Relaxed structures: amorphous La42Al30Sc28 oxide

A learned potential made each cell by melting and quenching, and DFT then relaxed it at 0 K.

A cell of the glass, with its volume free (Al12La17O60Sc11), relaxed in r2SCAN+rVV10:
100
Lattice="11.1363 0 0 0 11.1363 0 0 0 11.1363" pbc="T T T"
Sc 6.921 9.646 0.058
O 7.312 5.457 0.213
O 9.094 3.039 0.442
O 2.381 5.384 0.414
Al 3.589 9.622 0.542
Sc 8.737 1.024 0.748
O 5.115 10.476 0.824
O 4.535 3.533 0.897
O 0.23 7.217 0.946
La 8.946 7.136 0.956
O 6.686 8 1.287
O 6.895 1.687 1.551
O 1.911 2.517 1.625
O 8.053 10.379 1.7
La 7.332 3.858 2.03
O 2.658 9.573 2.037
La 2.274 7.185 2.086
Al 3.467 3.053 2.196
La 10.925 3.46 2.314
O 4.629 6.424 2.343
O 10.17 0.938 2.355
O 9.535 5.44 2.606
Al 5.972 7.502 2.78
La 6.029 0.008 2.945
La 1.786 0.383 3.001
Sc 9.488 10.22 3.037
O 4.063 1.555 3.057
O 9.489 8.207 3.279
O 3.479 3.967 3.703
O 8.961 2.996 3.794
Al 10.159 6.62 3.771
O 6.758 6.333 3.871
O 0.76 6.369 3.933
O 5.65 8.881 3.917
O 5.99 3.582 4.08
Sc 4.783 5.397 4.187
O 11.032 10.617 4.28
O 0.676 2.167 4.381
Al 4.616 2.516 4.504
O 8.193 11.072 4.535
Sc 9.962 1.434 4.566
O 3.345 7.026 4.69
O 2.957 10.367 5.061
O 5.609 0.957 5.18
O 9.354 6.452 5.328
La 7.904 4.565 5.389
Al 1.761 6.61 5.38
La 7.915 8.44 5.423
Sc 4.214 8.749 5.393
Al 7.211 0.69 5.902
O 3.707 2.484 6.041
O 5.305 5.108 6.18
La 0.722 10.102 6.323
O 1.019 7.846 6.375
O 7.709 2.263 6.544
O 10.164 3.804 6.501
O 1.644 5.202 6.491
Sc 3.833 0.484 6.559
La 1.301 2.818 6.593
O 6.085 7.773 6.592
O 10.169 1.027 6.706
O 7.228 10.487 7.044
Al 5.138 6.479 7.245
O 4.312 9.705 7.223
Al 9.316 2.49 7.291
O 2.073 0.646 7.438
La 10.41 6.157 7.45
O 3.484 6.951 7.437
O 9.132 8.324 7.433
La 5.344 3.37 7.811
O 8.017 5.132 7.816
Al 2.498 5.609 7.987
Al 5.778 10.297 8.07
O 5.203 0.862 8.176
O 0.52 9.978 8.704
O 3.259 4.303 8.836
O 5.581 6.035 8.862
La 7.531 7.34 8.865
La 9.343 10.479 8.922
O 0.848 2.583 9.049
O 9.237 2.751 8.987
O 1.287 6.43 8.959
La 2.531 8.595 8.958
O 6.049 9.214 9.389
Sc 1.501 0.614 9.47
O 6.391 3.339 9.773
Sc 8.158 4.309 9.814
O 9.677 5.95 9.881
O 3.094 1.738 10.224
Al 10.528 2.601 10.181
O 7.635 0.267 10.335
O 8.62 8.776 10.399
O 2.706 10.353 10.367
O 10.576 0.843 10.529
Sc 2.265 3.436 10.572
La 5.325 1.493 10.72
Sc 0.489 5.873 10.712
O 0.26 3.894 11.08
La 4.802 5.759 11.065
O 3.577 7.943 11.087

A cell of the glass, with its volume free (Al12La17O60Sc11), relaxed in r2SCAN+rVV10:
100
Lattice="11.2605 0 0 0 11.2605 0 0 0 11.2605" pbc="T T T"
O 10.496 11.107 0.042
O 10.805 6.241 0.211
O 3.521 6.509 0.156
O 5.903 4.57 0.308
Sc 1.847 2.652 0.611
Al 0.909 11.121 0.656
Al 0.127 7.906 0.931
Al 7.296 3.686 0.983
O 7.951 10.866 0.953
O 4.638 10.162 1.057
O 9.674 8.535 1.154
Sc 6.531 9.5 1.337
Al 9.587 10.335 1.312
O 3.829 2.577 1.392
Sc 8.441 6.733 1.418
O 6.595 7.488 1.446
O 1.602 4.597 1.466
O 0.883 9.592 1.526
La 3.064 8.603 1.591
O 1.197 1.134 1.817
O 8.268 4.809 1.872
La 4.057 5.104 1.899
O 6.594 2.527 2.109
O 0.64 7.168 2.546
Al 4.944 2.297 2.737
Al 0.882 5.433 2.873
O 9.884 10.708 3.01
O 4.132 7.17 3.057
O 6.475 9.892 3.262
La 7.847 0.831 3.48
O 8.437 6.985 3.525
O 10.873 4.617 3.743
O 5.263 1.065 3.948
O 4.487 3.633 3.86
O 3.156 9.779 3.884
La 0.819 0.415 3.985
O 2.253 5.41 4
La 10.141 8.466 4.074
La 8.44 4.669 4.247
La 6.162 7.533 4.201
O 1.84 2.693 4.612
Sc 4.884 10.501 4.557
O 10.393 2.045 4.696
Al 3.005 4.011 4.742
Al 0.236 3.397 4.866
La 2.357 7.842 5.034
O 7.463 2.769 5.081
O 0.52 9.753 5.227
O 8.289 0.289 5.642
O 6.451 9.339 5.708
O 6.478 5.674 5.875
O 0.164 7.156 5.943
O 4.413 7.54 5.952
O 9.252 8.897 6.224
La 5.413 2.241 6.268
O 3.499 4.375 6.384
Al 7.942 10.035 6.362
O 0.255 3.982 6.518
O 9.095 4.983 6.495
O 4.49 11.149 6.457
La 9.092 2.226 6.75
Sc 4.717 5.807 7.02
Sc 11.187 9.007 7.043
Sc 10.849 5.772 7.223
O 1.951 8.878 7.512
Sc 7.545 5.606 7.581
La 5.335 9.012 7.708
O 0.958 1.236 7.828
O 6.908 2.124 8.017
O 7.495 10.305 8.05
O 3.756 2.238 8.094
La 2.871 0.051 8.198
La 1.791 3.461 8.188
O 7.026 7.421 8.226
O 5.871 4.86 8.511
O 4.151 7.007 8.574
O 10.1 7.136 8.608
O 10.548 10.103 8.605
O 1.314 5.854 8.847
O 9.524 1.672 9.031
Sc 2.408 7.823 9.123
O 9.693 4.535 9.192
Sc 11.179 0.576 9.411
La 8.679 8.787 9.359
O 3.614 9.464 9.66
La 7.491 0.713 9.793
La 4.922 3.009 9.945
O 5.122 0.615 9.966
Al 9.837 6.055 10.019
Al 9.748 3.059 10.143
La 5.787 6.653 10.346
O 2.769 3.861 10.383
O 6.3 9.324 10.389
O 1.759 0.398 10.478
O 0.162 2.77 10.595
O 8.264 6.62 10.607
Al 4.801 10.303 10.602
Sc 1.635 5.656 10.878
O 1.408 7.838 10.945
O 8.224 2.829 11.031

A cell of the glass, with its volume free (Al12La17O60Sc11), relaxed in r2SCAN+rVV10:
100
Lattice="11.0882 0 0 0 11.0882 0 0 0 11.0882" pbc="T T T"
O 1.592 1.613 0.044
O 10.467 0.046 0.22
Al 7.448 5.693 0.208
Sc 10.923 6.466 0.268
Al 6.771 8.235 0.32
O 8.727 2.382 0.524
O 10.419 8.354 0.676
O 3.216 3.378 0.912
O 6.708 4.299 0.908
Al 3.172 5.142 0.951
O 5.12 8.199 1.04
O 7.819 9.475 0.972
O 6.154 1.452 1.102
O 1.572 5.863 1.274
O 1.706 9.632 1.287
Al 11.056 9.88 1.346
O 7.608 6.955 1.485
La 4.876 10.614 1.613
O 11.068 3.155 1.745
La 8.278 0.539 1.892
Sc 1.819 1.964 2.09
O 10.183 6.156 2.264
La 8.756 4.054 2.377
Sc 9.259 8.016 2.405
O 3.588 1.157 2.55
La 5.163 2.981 2.524
O 4.014 5.432 2.512
Sc 0.697 4.803 2.849
O 9.98 10.073 2.75
La 2.407 7.845 2.868
La 5.901 6.591 3.132
O 6.48 0.098 3.399
O 0.996 0.564 3.513
O 1.901 3.357 3.584
O 3.897 9.612 3.588
O 8.736 2.061 3.694
O 0.329 8.383 3.697
O 6.892 4.668 3.807
O 1.527 6.056 4.203
Al 0.151 10.147 4.202
O 10.245 4.662 4.445
O 8.9 7.623 4.457
O 6.412 8.544 4.478
O 4.621 2.449 4.737
La 3.125 0.442 4.844
La 10.823 2.307 4.848
Sc 10.783 6.743 4.817
O 3.976 7.274 4.909
Al 4.762 8.866 4.942
La 3.281 4.697 5.098
La 7.72 0.082 5.237
O 10.097 10.922 5.365
Al 7.647 8.034 5.617
O 1.412 9.897 5.582
La 7.917 4.507 6.053
Al 5.347 2.463 6.318
O 1.716 2.845 6.327
O 4.388 9.841 6.333
O 7.236 6.632 6.545
O 5.458 4.174 6.595
O 6.894 1.711 6.681
O 9.525 2.902 6.655
O 0.199 7.015 6.704
O 7.511 9.275 6.893
La 2.664 7.948 7.125
Sc 0.11 10.518 7.114
O 4.113 1.57 7.212
O 2.735 5.556 7.191
Al 2.458 1.982 7.67
La 0.68 4.552 7.818
O 1.626 0.483 7.934
O 9.542 5.514 7.919
Sc 8.549 1.941 8.125
O 9.731 0.377 8.162
O 4.905 7.154 8.219
Al 10.438 7.299 8.3
Sc 6.947 7.649 8.281
O 0.141 9.043 8.459
La 5.216 10.9 8.546
La 4.567 4.781 8.671
O 2.505 3.102 9.021
O 7.616 3.72 8.982
O 8.866 7.841 8.964
O 3.302 9.047 9.195
Al 9.129 4.544 9.311
O 7.28 0.858 9.428
O 10.316 3.225 9.38
O 0.405 6.395 9.467
La 8.884 10.001 9.713
O 6.308 9.131 9.81
O 4.94 2.903 9.987
Sc 4.478 7.726 10.1
La 1.729 10.471 10.084
O 6.569 6.717 10.233
O 3.827 0.527 10.34
Al 3.28 2.301 10.5
Sc 6.79 2.536 10.604
O 3.721 5.956 10.612
O 9.123 5.35 10.882
Sc 10.673 2.18 11.058

A cell of the glass, with its volume free (Al12La16O60Sc12), relaxed in r2SCAN+rVV10:
100
Lattice="11.072 0 0 0 11.072 0 0 0 11.072" pbc="T T T"
O 1.531 4.041 0.056
O 4.474 4.73 0.325
O 4.244 9.174 0.269
Al 10.913 10.786 0.331
O 9.137 8.618 0.448
O 0.853 9.32 0.419
Sc 5.361 10.921 0.513
La 10.039 3.564 0.736
O 6.281 7.376 0.668
O 7.806 2.088 0.761
Sc 6.292 3.609 0.839
La 2.866 2.144 0.996
O 7.972 4.863 1.056
O 2.36 6.736 1.341
Sc 4.593 6.504 1.369
Sc 7.439 8.904 1.407
Al 1.83 5.064 1.467
La 10.732 7.322 1.475
O 9.94 0.106 1.804
O 6.958 10.972 1.828
O 4.017 0.095 1.981
O 5.045 2.54 2.045
Al 8.404 1.064 2.139
O 0.207 4.947 2.21
La 2.831 9.244 2.291
O 1.283 1.361 2.549
O 5.828 5.278 2.554
Al 7.574 5.677 2.584
O 9.53 2.525 2.788
O 2.767 4.288 2.782
O 8.349 7.281 2.783
Al 0.05 0.264 3.128
O 0.637 9.667 3.218
O 4.151 7.492 3.335
Sc 4.692 3.928 3.55
O 6.585 9.055 3.506
La 5.626 0.522 3.731
O 7.991 0.93 3.923
La 0.695 3.168 4.003
O 0.252 7.055 3.961
O 8.159 4.945 4.059
Al 7.882 8.17 4.266
Sc 8.294 2.987 4.428
O 6.088 2.807 4.491
Al 0.014 8.685 4.507
O 3.679 9.986 4.519
La 2.555 6.336 4.743
O 10.953 0.586 4.842
Sc 5.128 8.619 4.884
O 9.374 8.884 4.889
O 9.986 3.572 5.398
O 3.974 4.547 5.397
O 2.422 2.232 5.458
La 9.807 5.934 5.577
O 7.13 7.324 5.611
La 2.073 0.051 5.845
O 1.114 4.998 5.841
O 1.15 8.759 5.832
O 6.08 10.242 5.843
La 8.799 0.071 5.966
O 7.953 2.436 6.54
O 4.597 7.417 6.614
La 5.822 3.29 6.71
Sc 2.422 3.711 6.852
Al 6.316 6.937 7.125
Sc 9.782 3.122 7.376
Al 0.727 8.558 7.511
Al 5.961 10.472 7.572
O 9.911 1.142 7.67
O 9.467 5.109 7.707
O 6.153 5.312 7.774
O 10.477 7.507 7.813
O 5.552 1.1 7.881
O 0.754 3.11 8.034
O 2.882 5.43 8.031
Al 3.571 7.047 8.043
O 7.69 10.489 8.005
O 2.557 0.674 8.156
O 0.499 10.123 8.226
O 3.895 3.132 8.3
O 2.142 7.979 8.358
O 4.788 9.566 8.529
O 7.15 7.621 8.569
Al 4.042 1.446 8.701
Sc 0.427 1.074 8.823
La 0.577 5.431 8.966
La 9.093 9.05 9.243
Sc 4.587 4.753 9.414
La 7.867 1.413 9.495
O 9.299 3.224 9.528
O 4.498 6.805 9.512
La 8.035 5.404 9.557
La 2.573 9.875 9.78
O 6.372 3.628 9.864
Sc 5.705 8.367 9.959
O 9.79 0.119 10.121
O 4.233 1.019 10.385
O 6.875 9.878 10.609
O 10.212 5.932 10.652
O 1.148 0.8 10.756

A cell of the glass, with its volume free (Al12La17O60Sc11), relaxed in r2SCAN+rVV10:
100
Lattice="11.1663 0 0 0 11.1663 0 0 0 11.1663" pbc="T T T"
O 1.339 4.375 0.145
O 6.939 2.812 0.197
Al 1.278 6.112 0.165
O 0.844 0.976 0.304
Al 8.624 2.351 0.362
O 2.66 7.124 0.397
O 7.782 8.431 0.436
O 9.649 3.757 0.546
Sc 6.017 9.385 0.553
Sc 1.211 8.765 1.054
O 3.26 1.896 1.346
O 10.547 9.694 1.259
Al 2.091 0.583 1.53
La 9.184 6.017 1.548
O 6.835 5.491 1.626
O 0.355 6.732 1.553
O 5.175 7.795 1.584
O 8.989 1.211 1.67
O 2.59 10.081 1.699
La 5.582 1.474 1.903
La 0.258 2.996 1.919
La 3.883 5.431 2.133
O 6.272 10.252 2.342
Al 6.381 6.922 2.582
La 8.69 9.568 2.557
O 1.937 4.543 3.035
O 1.299 1.085 3.062
O 10.505 4.87 3.072
O 4.68 3.516 3.222
Al 0.846 5.967 3.198
O 7.935 7.43 3.233
Al 8.683 1.591 3.403
O 2.09 7.377 3.416
La 4.005 9.311 3.446
O 7.099 2.206 3.672
O 5.314 6.307 3.825
O 4.466 0.502 3.935
O 10.102 2.399 3.995
O 10.599 8.708 4.002
O 8.693 0.031 4.222
La 2.948 2.351 4.205
Al 0.996 8.082 4.691
La 6.292 4.292 4.755
O 1.877 9.755 4.812
La 11.065 11.133 4.817
O 0.274 6.31 4.904
Sc 10.422 4.125 5
O 8.595 4.887 5.384
La 6.418 0.217 5.466
La 9.092 7.436 5.478
O 1.114 3.631 5.679
O 4.363 9.202 5.857
O 7.444 9.235 6.147
Al 2.691 9.366 6.347
O 5.951 2.257 6.419
O 4.364 4.377 6.362
O 1.735 7.842 6.397
La 2.304 5.571 6.504
O 0.193 1.281 6.579
O 10.23 9.198 6.596
O 2.935 1.913 6.661
O 6.637 6.064 6.912
Al 4.396 2.725 7.052
Al 1.338 2.589 7.181
O 8.312 0.73 7.338
Sc 8.376 4.991 7.424
O 9.843 6.293 7.609
La 5.794 8.341 7.568
Sc 8.73 9.964 7.608
O 9.69 3.415 7.661
O 2.157 9.981 7.848
Sc 10.061 1.447 8.11
O 5.642 10.893 8.072
O 1.707 4.162 8.191
Sc 5.371 5.123 8.164
O 3.923 6.561 8.342
La 0.286 8.323 8.406
O 4.692 3.097 8.722
O 8.023 8.565 8.806
La 6.819 1.75 8.935
O 0.878 1.945 8.9
O 7.096 4.18 8.875
O 10.409 10.646 8.914
Sc 1.579 0.022 9.246
La 10.699 4.514 9.45
Al 4.736 10.739 9.581
O 3.356 0.605 9.81
O 6.216 6.68 9.781
O 0.449 6.577 9.902
O 4.741 9.011 9.996
O 9.13 1.479 10.095
Al 7.798 7.455 10.104
La 2.916 2.943 10.221
Sc 4.234 7.035 10.285
O 1.014 9.579 10.428
O 8.646 5.961 10.461
O 5.878 0.124 10.852
Sc 6.642 4.811 10.865
O 4.567 4.969 10.929
Sc 10.432 11.013 10.956

A cell of the glass, with its volume free (Al12La17O60Sc11), relaxed in r2SCAN+rVV10:
100
Lattice="11.3094 0 0 0 11.3094 0 0 0 11.3094" pbc="T T T"
O 9.639 5.189 0.049
La 5.309 1.107 0.103
Sc 2.865 3.52 0.083
La 10.9 9.564 0.204
Sc 4.331 6.267 0.345
O 0.045 7.292 0.342
O 7.372 11.114 0.289
La 7.969 6.7 0.54
O 1.968 9.879 0.588
O 9.886 1.489 0.719
O 2.798 1.531 0.763
Sc 3.592 8.89 1.04
O 7.258 2.301 1.179
O 4.454 4.387 1.187
O 8.751 8.788 1.21
Al 8.355 0.883 1.27
Sc 6.686 9.401 1.348
O 2.714 6.849 1.519
O 4.902 10.436 1.564
O 5.402 7.603 1.683
La 0.519 2.066 2.132
O 2.02 4.032 2.261
La 0.164 5.898 2.289
O 11.06 9.816 2.574
Al 3.67 4.336 2.743
O 8.595 11.274 2.68
O 7.53 5.769 2.862
O 10.574 3.867 2.981
O 3.058 8.877 3.105
Sc 9.188 9.232 3.141
La 6.831 3.494 3.247
Al 2.91 7.135 3.252
O 7.086 8.969 3.352
O 9.839 7.317 3.498
O 4.56 3.194 3.726
O 4.066 5.869 3.719
Sc 5.933 7.317 3.69
Sc 1.191 9.481 3.827
Al 9.271 0.644 4.132
O 1.376 7.043 4.105
La 4.413 10.649 4.085
O 2.106 11.264 4.057
Al 8.608 6.31 4.198
O 10.878 1.403 4.277
O 8.332 2.115 4.364
Sc 10.062 3.302 4.86
O 4.987 8.526 4.984
O 9.187 10.402 4.967
O 9.59 5.293 5.26
O 7.334 6.929 5.256
O 6.633 4.097 5.522
O 5.928 0.043 5.661
Sc 1.54 0.59 5.848
La 4.376 4.355 5.798
O 0.542 9.394 5.755
La 6.98 9.208 6.075
O 2.682 2.34 6.172
La 0.242 7.062 6.261
O 0.137 3.377 6.505
Sc 10.125 10.238 6.718
O 9.011 2.868 6.758
O 9.516 8.271 6.815
La 7.039 1.702 6.872
O 2.917 10.928 6.914
O 11.164 0.655 7.075
La 8.034 5.2 7.097
Al 1.712 3.384 7.193
O 2.414 4.97 7.252
Al 10.453 2.214 7.447
O 8.348 11.01 7.417
O 5.101 3.223 7.592
La 3.896 1.358 8.206
O 4.826 6.147 8.257
O 10.276 6.227 8.298
O 1.911 7.325 8.293
O 5.689 8.927 8.268
La 3.402 9.2 8.44
Al 3.076 6.009 8.54
Al 9.288 7.696 8.47
O 7.634 7.13 8.655
O 1.772 2.571 8.755
O 7.385 3.854 8.988
O 6.143 0.851 9.113
O 10.349 2.469 9.159
Sc 5.487 4.303 9.285
Al 5.915 7.453 9.428
La 7.485 10.245 9.425
O 9.732 9.041 9.475
Al 0.551 2.118 9.955
O 3.584 11.092 10.006
La 0.348 5.763 10.099
O 4.403 2.884 10.21
O 2.915 5.284 10.172
O 4.119 7.924 10.427
O 0.733 0.481 10.499
O 6.044 5.901 10.572
La 8.794 3.233 10.716
O 6.71 8.487 10.79
Al 2.296 0.104 11.15
O 0.774 3.408 11.161
